Relaxed structures from a DFT study of randomly placed Al vacancies in NiAl (Pm-3m); 6.1 per 100 lattice sites, or 12% of the Al sites

They can include metastable forms, forms that only their symmetry keeps from distorting, and reference structures, such as a clean host or a free molecule. Many lattices were held, and may come from another functional. Learned potentials proposed many of the starting structures, and made any amorphous part.

A periodic cell (93 Al and 106 Ni atoms), relaxed in PBEsol with the lattice free:
199
Lattice="-0.0078 -11.2907 5.6695 2.8406 -5.6432 -11.3385 14.2095 2.8309 2.8318" pbc="T T T"
Ni 2.868 -5.625 -11.308
Ni 5.708 -8.478 -8.569
Ni 2.889 -5.631 -8.561
Ni 5.682 -5.622 -8.568
Ni 2.893 -8.453 -8.542
Ni 8.512 -5.596 -8.541
Ni 11.339 -5.598 -8.496
Al 7.091 -9.913 -7.163
Al 4.305 -7.043 -7.161
Al 4.325 -9.959 -7.136
Al 7.1 -7.044 -7.12
Al 9.896 -7.042 -7.096
Al 12.758 -7.043 -7.081
Al 4.316 -4.202 -7.097
Al 7.092 -4.208 -7.089
Al 9.881 -4.177 -7.07
Al 12.773 -4.202 -7.076
Al 15.661 -4.182 -7.087
Ni 2.887 -14.091 -5.695
Ni 5.679 -14.033 -5.701
Ni 5.697 -11.367 -5.7
Ni 8.484 -11.369 -5.698
Ni 2.892 -11.329 -5.725
Ni 11.304 -11.325 -5.71
Ni 2.896 -8.475 -5.724
Ni 5.7 -8.484 -5.713
Ni 8.492 -8.5 -5.698
Ni 11.299 -8.495 -5.68
Ni 14.195 -8.477 -5.657
Ni 2.89 -5.636 -5.694
Ni 5.721 -5.619 -5.66
Ni 14.204 -5.628 -5.662
Ni 2.871 -2.829 -5.665
Ni 14.228 -2.781 -5.686
Ni 8.462 -5.601 -5.638
Ni 11.318 -5.609 -5.648
Ni 5.768 -2.802 -5.581
Ni 8.416 -2.791 -5.571
Ni 11.326 -2.783 -5.644
Al 4.255 -15.507 -4.278
Al 7.093 -15.437 -4.306
Al 4.283 -12.696 -4.277
Al 9.909 -12.703 -4.286
Al 7.094 -9.956 -4.286
Al 4.287 -9.901 -4.273
Al 15.673 -9.898 -4.268
Al 4.287 -7.065 -4.263
Al 15.658 -7.053 -4.275
Al 1.439 -4.236 -4.25
Al 15.656 -4.211 -4.278
Al 15.665 -1.405 -4.308
Al 12.753 -12.69 -4.241
Al 9.898 -9.915 -4.243
Al 12.755 -9.908 -4.249
Al 7.101 -7.067 -4.245
Al 9.902 -7.061 -4.249
Al 12.747 -7.069 -4.249
Al 4.312 -4.231 -4.242
Al 9.876 -4.201 -4.234
Al 12.769 -4.192 -4.249
Al 9.88 -1.386 -4.193
Al 12.746 -1.366 -4.242
Ni 5.714 -14.059 -2.873
Ni 8.468 -14.053 -2.882
Ni 14.209 -8.482 -2.85
Ni 14.209 -5.638 -2.856
Ni 5.753 -2.817 -2.877
Ni 8.431 -2.79 -2.876
Ni 14.217 -2.794 -2.852
Ni 2.865 -14.108 -2.85
Ni 11.319 -14.087 -2.822
Ni 14.218 -14.079 -2.815
Ni 2.863 -11.289 -2.824
Ni 5.706 -11.323 -2.841
Ni 8.481 -11.328 -2.85
Ni 11.296 -11.283 -2.808
Ni 14.23 -11.308 -2.827
Ni 2.861 -8.481 -2.823
Ni 5.696 -8.492 -2.817
Ni 8.51 -8.517 -2.821
Ni 11.302 -8.517 -2.817
Ni 2.88 -5.653 -2.816
Ni 5.706 -5.638 -2.842
Ni 8.467 -5.614 -2.843
Ni 11.33 -5.629 -2.831
Ni 2.856 -2.828 -2.816
Ni 11.318 -2.767 -2.807
Al 4.284 -12.708 -1.386
Al 7.097 -12.69 -1.394
Al 9.88 -12.666 -1.386
Al 12.783 -12.68 -1.41
Al 1.445 -9.876 -1.365
Al 4.295 -9.9 -1.384
Al 7.128 -9.896 -1.396
Al 12.756 -9.891 -1.42
Al 15.646 -9.913 -1.431
Al 1.459 -7.056 -1.381
Al 4.279 -7.067 -1.375
Al 7.083 -7.058 -1.385
Al 9.909 -7.08 -1.43
Al 12.77 -7.069 -1.424
Al 15.658 -7.07 -1.442
Al 1.458 -4.245 -1.379
Al 4.286 -4.224 -1.381
Al 7.075 -4.233 -1.412
Al 9.897 -4.17 -1.441
Al 12.782 -4.214 -1.422
Al 15.653 -4.23 -1.43
Al 1.438 -1.405 -1.352
Al 4.273 -1.417 -1.431
Al 7.118 -1.404 -1.428
Al 12.766 -1.391 -1.411
Ni 8.585 0.038 -0.095
Ni 11.304 0.032 -0.056
Ni 2.848 -11.273 0.047
Ni 11.295 -11.265 -0.008
Ni 14.215 -11.29 -0.009
Ni 8.535 -8.509 -0.006
Ni 11.314 -8.518 -0.018
Ni 14.211 -8.473 -0.005
Ni 14.22 -5.651 -0.001
Ni 8.518 -5.64 -0.006
Ni 11.346 -5.64 -0.018
Ni 2.874 -2.829 0.044
Ni 5.66 -2.826 0.036
Ni 8.527 -2.783 -0.02
Ni 11.325 -2.78 -0.027
Ni 14.223 -2.811 0.022
Ni 2.839 0.012 0.002
Ni 5.666 0.018 -0.028
Ni 14.229 0.018 0.023
Ni 5.723 -11.306 0.072
Ni 8.481 -11.303 0.053
Ni 2.87 -8.464 0.064
Ni 5.668 -8.463 0.062
Ni 2.937 -5.655 0.093
Ni 5.621 -5.659 0.085
Al 1.426 -12.68 1.428
Al 4.287 -12.699 1.437
Al 12.762 -9.889 1.435
Al 15.642 -9.871 1.42
Al 1.442 -7.087 1.431
Al 7.11 -7.081 1.449
Al 9.932 -7.07 1.419
Al 12.765 -7.083 1.416
Al 1.46 -4.228 1.41
Al 7.077 -4.238 1.407
Al 9.921 -4.231 1.42
Al 12.78 -4.232 1.409
Al 4.243 -1.402 1.403
Al 7.11 -1.374 1.39
Al 9.924 -1.379 1.389
Al 12.773 -1.371 1.411
Al 12.789 1.434 1.408
Al 9.932 1.452 1.386
Al 7.122 -9.906 1.468
Al 9.909 -9.881 1.458
Al 4.244 -9.844 1.461
Ni 2.914 -5.683 2.723
Ni 5.595 -5.689 2.725
Ni 2.822 -11.272 2.834
Ni 5.703 -11.3 2.838
Ni 14.214 -11.286 2.828
Ni 14.22 -8.459 2.847
Ni 2.831 -8.434 2.801
Ni 5.675 -8.415 2.821
Ni 0.04 -5.684 2.834
Ni 8.49 -5.676 2.848
Ni 11.37 -5.653 2.836
Ni 5.648 -2.849 2.784
Ni 8.488 -2.82 2.833
Ni 11.359 -2.809 2.829
Ni 14.204 -2.82 2.837
Ni 11.356 0.03 2.841
Ni 8.544 -11.278 2.918
Ni 11.273 -11.266 2.922
Ni 8.528 -8.466 2.892
Ni 11.329 -8.488 2.872
Ni 14.233 -5.664 2.852
Ni 14.231 0.032 2.867
Al 4.25 -9.855 4.236
Al 1.452 -9.821 4.229
Al 7.087 -9.818 4.247
Al 4.237 -7.062 4.185
Al 7.029 -4.325 4.216
Al 12.774 -9.869 4.26
Al 9.927 -7.065 4.253
Al 12.831 -7.051 4.27
Al 9.922 -4.241 4.251
Al 12.793 -4.242 4.256
Al 12.796 -1.405 4.263
Ni 11.344 -8.462 5.649
Ni 5.669 -8.392 5.62
Ni 8.507 -8.441 5.614
Ni 14.243 -8.446 5.674
Ni 11.364 -5.661 5.681
Ni 14.263 -5.646 5.666
Al 7.098 -9.853 7.039
Al 12.812 -7.061 7.121

A periodic cell (93 Al and 106 Ni atoms), relaxed in PBEsol with the lattice free:
199
Lattice="-2.827 5.6405 -11.3534 2.8309 -11.3069 -5.6906 -14.1024 -2.8119 -0.0039" pbc="T T T"
Al -9.799 -7.059 -15.672
Al -7.039 -7.066 -15.72
Al -4.293 -7.057 -15.681
Al -12.648 -7.064 -15.643
Al -7.034 -4.219 -15.609
Al -4.28 -4.214 -15.616
Al -1.46 -4.221 -15.609
Ni -8.376 -8.471 -14.257
Ni -11.253 -8.459 -14.23
Ni -14.065 -5.683 -14.195
Ni -11.245 -5.717 -14.195
Ni -8.384 -5.71 -14.192
Ni -5.7 -5.708 -14.195
Ni -2.878 -5.678 -14.229
Ni 0.011 -5.633 -14.218
Ni -14.071 -2.847 -14.18
Ni -11.211 -2.828 -14.151
Ni -8.468 -2.824 -14.154
Ni -5.595 -2.757 -14.174
Ni -2.937 -2.765 -14.193
Al -9.831 -9.861 -12.8
Al -12.665 -9.829 -12.797
Al -9.81 -7.101 -12.804
Al -4.299 -7.103 -12.822
Al -1.42 -7.067 -12.812
Al -12.64 -4.303 -12.778
Al -9.84 -4.289 -12.777
Al -7.044 -4.267 -12.782
Al -4.265 -4.252 -12.794
Al -1.434 -4.24 -12.812
Al -15.53 -1.432 -12.797
Al -12.622 -1.39 -12.769
Al -7.074 -1.39 -12.782
Al -1.427 -1.44 -12.799
Al -4.304 1.393 -12.805
Ni -5.656 -8.469 -11.381
Ni -2.842 -8.479 -11.38
Ni 0 -8.467 -11.374
Ni -11.255 -8.424 -11.38
Ni -8.414 -8.431 -11.372
Ni -11.244 -5.757 -11.381
Ni -14.075 -5.693 -11.409
Ni -8.421 -5.745 -11.372
Ni -5.682 -5.724 -11.376
Ni -2.858 -5.686 -11.374
Ni 0.016 -5.632 -11.401
Ni -14.065 -2.837 -11.393
Ni -11.213 -2.825 -11.4
Ni -8.489 -2.817 -11.406
Ni -5.642 -2.796 -11.421
Ni -2.881 -2.805 -11.419
Ni -14.049 0.038 -11.403
Ni -8.483 0.021 -11.436
Ni -5.667 -0.003 -11.433
Ni -2.874 -0.038 -11.424
Ni -11.244 0.057 -11.409
Ni -14.034 2.805 -11.388
Ni -11.247 2.77 -11.395
Ni -8.48 2.773 -11.394
Ni -5.731 2.795 -11.406
Ni -2.846 2.824 -11.39
Al -9.843 -9.808 -9.96
Al -12.671 -7.074 -9.963
Al -12.649 -4.26 -9.981
Al -9.851 -4.323 -9.985
Al -7.056 -4.241 -9.981
Al -4.26 -4.249 -9.972
Al -1.436 -4.239 -9.975
Al -15.505 -1.407 -9.994
Al -12.651 -1.392 -9.979
Al -7.08 -1.395 -9.984
Al -4.263 -1.399 -9.995
Al -1.407 -1.431 -9.984
Al -9.866 -1.348 -10.027
Al -15.504 1.431 -9.964
Al -12.624 1.427 -9.968
Al -7.119 1.389 -10.011
Al -4.257 1.409 -9.983
Al -4.277 4.249 -9.972
Al -12.698 -9.871 -9.945
Al -7.033 -9.876 -9.916
Al -4.23 -9.882 -9.913
Al -7.045 -7.112 -9.904
Al -4.246 -7.126 -9.888
Al -1.435 -7.083 -9.931
Ni -14.079 -2.823 -8.553
Ni -11.247 -2.829 -8.564
Ni -8.47 -2.823 -8.566
Ni -11.229 0.046 -8.559
Ni -8.506 0.039 -8.566
Ni -5.67 0.011 -8.556
Ni -2.83 -0.004 -8.553
Ni -8.528 2.801 -8.593
Ni -5.684 2.807 -8.572
Ni -2.818 2.825 -8.551
Ni -11.278 -11.277 -8.526
Ni -8.4 -11.25 -8.473
Ni -11.261 -8.461 -8.53
Ni -8.423 -8.509 -8.478
Ni -0.053 -8.495 -8.491
Ni -11.251 -5.694 -8.545
Ni -8.452 -5.69 -8.545
Ni -0.029 -5.653 -8.517
Ni -5.636 -5.648 -8.513
Ni -2.844 -5.645 -8.519
Ni -5.659 -2.805 -8.55
Ni -2.843 -2.812 -8.541
Ni -0.005 -2.84 -8.529
Ni -14.08 0.024 -8.538
Ni -5.616 -11.21 -8.425
Ni -5.633 -8.598 -8.385
Ni -2.823 -8.58 -8.41
Al -9.84 -12.698 -7.101
Al -9.846 -9.876 -7.093
Al 1.355 -9.87 -7.096
Al -12.708 -7.073 -7.076
Al -9.848 -7.077 -7.117
Al -7.032 -7.096 -7.092
Al -4.228 -7.107 -7.087
Al -1.434 -7.085 -7.076
Al 1.395 -7.06 -7.09
Al -12.669 -4.248 -7.108
Al -9.849 -4.246 -7.099
Al -7.044 -4.224 -7.095
Al -4.235 -4.227 -7.072
Al -1.439 -4.226 -7.073
Al -12.662 -1.4 -7.116
Al -9.859 -1.403 -7.108
Al -7.06 -1.402 -7.104
Al -4.249 -1.403 -7.082
Al -1.426 -1.413 -7.089
Al -7.078 1.413 -7.114
Al -4.246 1.412 -7.11
Al -1.415 1.406 -7.101
Al -9.875 1.457 -7.105
Ni -5.597 -11.177 -5.786
Ni -2.826 -11.165 -5.792
Ni -11.278 -11.286 -5.673
Ni -8.374 -11.254 -5.725
Ni 2.806 -11.277 -5.696
Ni -0.08 -11.243 -5.718
Ni -5.632 -8.552 -5.723
Ni -8.397 -8.51 -5.688
Ni -2.818 -8.545 -5.745
Ni -0.078 -8.47 -5.674
Ni -11.262 -5.666 -5.653
Ni -8.424 -5.663 -5.665
Ni -5.624 -5.662 -5.664
Ni -2.818 -5.681 -5.651
Ni -14.104 -2.817 -5.661
Ni -11.258 -2.822 -5.656
Ni -14.089 0.02 -5.675
Ni -11.27 0.013 -5.661
Ni -8.449 0.007 -5.656
Ni -5.649 0.002 -5.653
Ni -11.276 -8.478 -5.644
Ni -0.064 -5.686 -5.627
Ni -8.434 -2.801 -5.635
Ni -5.609 -2.783 -5.607
Ni -2.873 -2.798 -5.612
Ni -0.022 -2.826 -5.63
Ni -2.863 -0.009 -5.645
Al -4.191 -7.11 -4.283
Al -9.823 -9.891 -4.243
Al -7.008 -9.91 -4.245
Al -12.708 -7.079 -4.216
Al -9.822 -7.077 -4.241
Al -7.01 -7.073 -4.224
Al 1.368 -7.09 -4.246
Al -9.835 -4.255 -4.204
Al -4.222 -4.273 -4.182
Al -1.448 -4.262 -4.226
Al -12.679 -4.226 -4.233
Al -7.023 -4.233 -4.234
Al -12.657 -1.388 -4.221
Al -9.834 -1.377 -4.211
Al -6.986 -1.365 -4.167
Al -1.498 -1.398 -4.207
Al -4.263 1.395 -4.236
Al -1.436 1.418 -4.243
Ni -8.41 -5.655 -2.793
Ni -5.635 -5.669 -2.801
Ni -2.788 -5.733 -2.827
Ni -0.103 -5.737 -2.829
Ni -11.242 -5.642 -2.803
Ni -14.117 -2.793 -2.828
Ni -11.215 -2.827 -2.8
Ni -8.451 -2.831 -2.805
Ni -5.59 -2.828 -2.824
Ni -2.906 -2.818 -2.81
Ni -0.024 -2.812 -2.823
Ni -2.911 0.043 -2.8
Ni -5.648 0.125 -2.719
Al -12.664 -4.214 -1.424
Al -7.016 -4.237 -1.441
Al -9.824 -1.401 -1.404
Al -7.033 -1.378 -1.421
Al -4.277 -1.391 -1.436
Al -1.462 -1.391 -1.42

A periodic cell (93 Al and 106 Ni atoms), relaxed in PBEsol with the lattice free:
199
Lattice="-0.0137 -5.6677 11.2829 -8.4888 8.4985 5.6502 -11.3246 -8.513 -2.8128" pbc="T T T"
Al -12.812 -7.13 -1.354
Al -9.968 -7.104 -1.415
Ni -8.448 -5.713 -0.052
Ni -5.577 -2.78 -0.12
Ni -11.414 -5.722 0.017
Ni -8.453 -2.838 -0.032
Ni -11.443 -8.506 0.088
Ni -14.185 -5.847 0.156
Al -9.932 -7.088 1.377
Al -15.573 -4.286 1.414
Al -12.775 -4.3 1.36
Al -9.89 -4.293 1.37
Al -7.003 -4.231 1.372
Al -4.242 -4.204 1.364
Al -9.894 -1.461 1.401
Al -12.751 -1.407 1.43
Al -6.991 -1.448 1.38
Al -4.219 -1.405 1.45
Al -1.486 -1.388 1.44
Al -4.222 1.339 1.457
Ni -11.407 -8.509 2.707
Ni -14.169 -5.78 2.721
Ni -8.482 -8.491 2.799
Ni -11.379 -5.728 2.755
Ni -8.46 -5.685 2.79
Ni -5.61 -5.661 2.813
Ni -11.341 -2.892 2.794
Ni -8.446 -2.879 2.796
Ni -17.007 -2.832 2.812
Ni -14.171 -2.837 2.811
Ni -11.3 -0.014 2.812
Ni -8.458 -0.045 2.804
Ni -17.033 0.057 2.83
Ni -8.501 2.848 2.792
Ni -5.579 -2.825 2.891
Ni -2.858 -2.766 2.921
Ni -5.578 -0.035 2.924
Ni -14.178 0.056 2.855
Ni -5.621 2.77 2.86
Ni -2.851 -0.028 2.988
Al -12.786 -9.899 4.162
Al -9.955 -9.898 4.214
Al -12.782 -7.147 4.151
Al -9.936 -7.115 4.207
Al -15.575 -4.298 4.195
Al -12.772 -4.313 4.188
Al -9.908 -4.306 4.212
Al -9.892 -1.464 4.216
Al -7.033 -1.461 4.243
Al -15.598 -1.375 4.208
Al -12.743 -1.427 4.214
Al -9.898 1.425 4.216
Al -7.077 1.411 4.213
Al -12.717 1.453 4.215
Al -9.934 4.284 4.188
Al -7.107 4.274 4.206
Al -7.059 -7.087 4.25
Al -7.039 -4.284 4.254
Al -4.215 -4.277 4.306
Al -18.449 -1.385 4.255
Ni -2.847 -0.016 5.443
Ni -2.839 -2.738 5.528
Ni -5.593 -0.012 5.538
Ni -11.375 -11.323 5.637
Ni -14.17 -5.724 5.627
Ni -11.355 -5.709 5.627
Ni -14.167 -2.856 5.601
Ni -11.335 -2.878 5.62
Ni -5.597 -2.853 5.65
Ni -16.994 -2.834 5.614
Ni -0.056 -2.779 5.585
Ni -16.959 0.046 5.605
Ni -14.16 0.03 5.587
Ni -11.312 -0.017 5.602
Ni -8.487 -0.025 5.624
Ni -5.648 2.792 5.587
Ni -14.11 2.854 5.579
Ni -11.345 2.896 5.594
Ni -8.507 2.861 5.628
Ni -11.395 5.721 5.559
Ni -8.525 5.705 5.647
Ni -14.167 -8.516 5.678
Ni -11.37 -8.52 5.658
Ni -8.517 -8.514 5.689
Ni -8.473 -5.7 5.683
Ni -5.614 -5.702 5.703
Ni -8.468 -2.881 5.661
Al -1.511 -4.217 7.024
Al -18.413 -1.402 7.032
Al -15.564 -1.41 7.035
Al -12.746 -1.419 7.029
Al -9.899 -1.443 7.047
Al -7.03 -1.42 7.033
Al -4.219 -1.407 6.973
Al -15.524 1.43 7.01
Al -12.727 1.42 7.024
Al -9.92 1.429 7.027
Al -7.059 1.397 7.02
Al -4.227 1.371 6.965
Al -7.1 4.259 7.048
Al -12.775 -9.952 7.102
Al -9.942 -9.977 7.108
Al -15.571 -7.102 7.097
Al -12.756 -7.103 7.091
Al -9.936 -7.112 7.092
Al -7.053 -7.119 7.149
Al -4.227 -7.088 7.121
Al -15.581 -4.255 7.051
Al -12.749 -4.264 7.054
Al -9.895 -4.29 7.076
Al -6.979 -4.293 7.098
Al -9.965 4.309 7.052
Ni -2.861 -5.667 8.422
Ni -5.611 -2.828 8.446
Ni -2.87 -2.813 8.423
Ni -5.662 2.811 8.444
Ni -11.405 -11.371 8.506
Ni -8.521 -11.373 8.515
Ni -11.372 -8.552 8.527
Ni -14.15 -8.54 8.544
Ni -8.509 -8.506 8.527
Ni -17.011 -5.654 8.493
Ni -11.34 -5.661 8.511
Ni -8.462 -5.711 8.522
Ni -14.165 -5.645 8.507
Ni -17.011 -2.825 8.464
Ni -14.147 -2.82 8.485
Ni -11.318 -2.828 8.486
Ni -8.463 -2.846 8.477
Ni -14.124 -0.005 8.472
Ni -11.309 -0.015 8.452
Ni -8.49 -0.007 8.46
Ni -5.64 0.005 8.47
Ni -11.334 2.822 8.46
Ni -8.525 2.829 8.458
Ni -8.562 5.719 8.499
Ni -5.618 -8.453 8.623
Ni -5.632 -5.769 8.571
Al -4.232 -4.271 9.821
Al -1.425 -4.249 9.845
Al -9.98 -9.972 9.901
Al -7.07 -9.925 9.876
Al -15.59 -7.063 9.923
Al -12.757 -7.102 9.911
Al -9.915 -7.103 9.897
Al -7.048 -4.278 9.892
Al -18.456 -4.221 9.906
Al -15.595 -4.225 9.912
Al -12.726 -4.219 9.925
Al -9.889 -4.249 9.909
Al -15.591 -1.417 9.902
Al -12.699 -1.393 9.934
Al -9.891 -1.414 9.93
Al -7.066 -1.419 9.899
Al -4.241 -1.424 9.904
Al -12.697 1.384 9.928
Al -9.923 1.407 9.935
Al -7.104 1.406 9.906
Al -7.113 4.25 9.874
Al -9.933 4.251 9.891
Ni -5.609 -5.761 11.198
Ni -2.895 -5.724 11.194
Ni -14.166 -8.498 11.309
Ni -11.371 -8.549 11.286
Ni -11.319 -5.663 11.323
Ni -8.449 -5.72 11.28
Ni -0.072 -5.66 11.261
Ni -17.051 -5.602 11.345
Ni -14.168 -5.618 11.328
Ni -5.633 -2.854 11.323
Ni -2.841 -2.878 11.314
Ni -17.035 -2.832 11.337
Ni -14.153 -2.791 11.338
Ni -8.478 -2.831 11.328
Ni -14.159 -0.019 11.322
Ni -5.652 -0.003 11.342
Ni -8.549 2.823 11.343
Ni -11.283 -2.778 11.373
Ni -11.235 -0.014 11.443
Ni -8.535 -0.006 11.363
Ni -11.32 2.791 11.367
Al -15.602 -7.054 12.711
Al -7.023 -4.316 12.7
Al -12.738 -4.22 12.733
Al -9.889 -4.242 12.707
Al -7.077 -1.435 12.723
Al -7.114 1.433 12.721
Al -15.608 -4.215 12.764
Al -4.171 -1.476 12.76
Al -15.57 -1.404 12.778
Al -12.747 -1.388 12.813
Ni -8.59 0.009 14.019
Ni -11.311 -2.782 14.107
Ni -5.662 0.005 14.119
Ni -8.553 2.847 14.061
Ni -14.161 -2.828 14.174
Ni -11.441 0.018 14.229
Al -9.958 1.432 15.434
Al -7.134 1.464 15.5
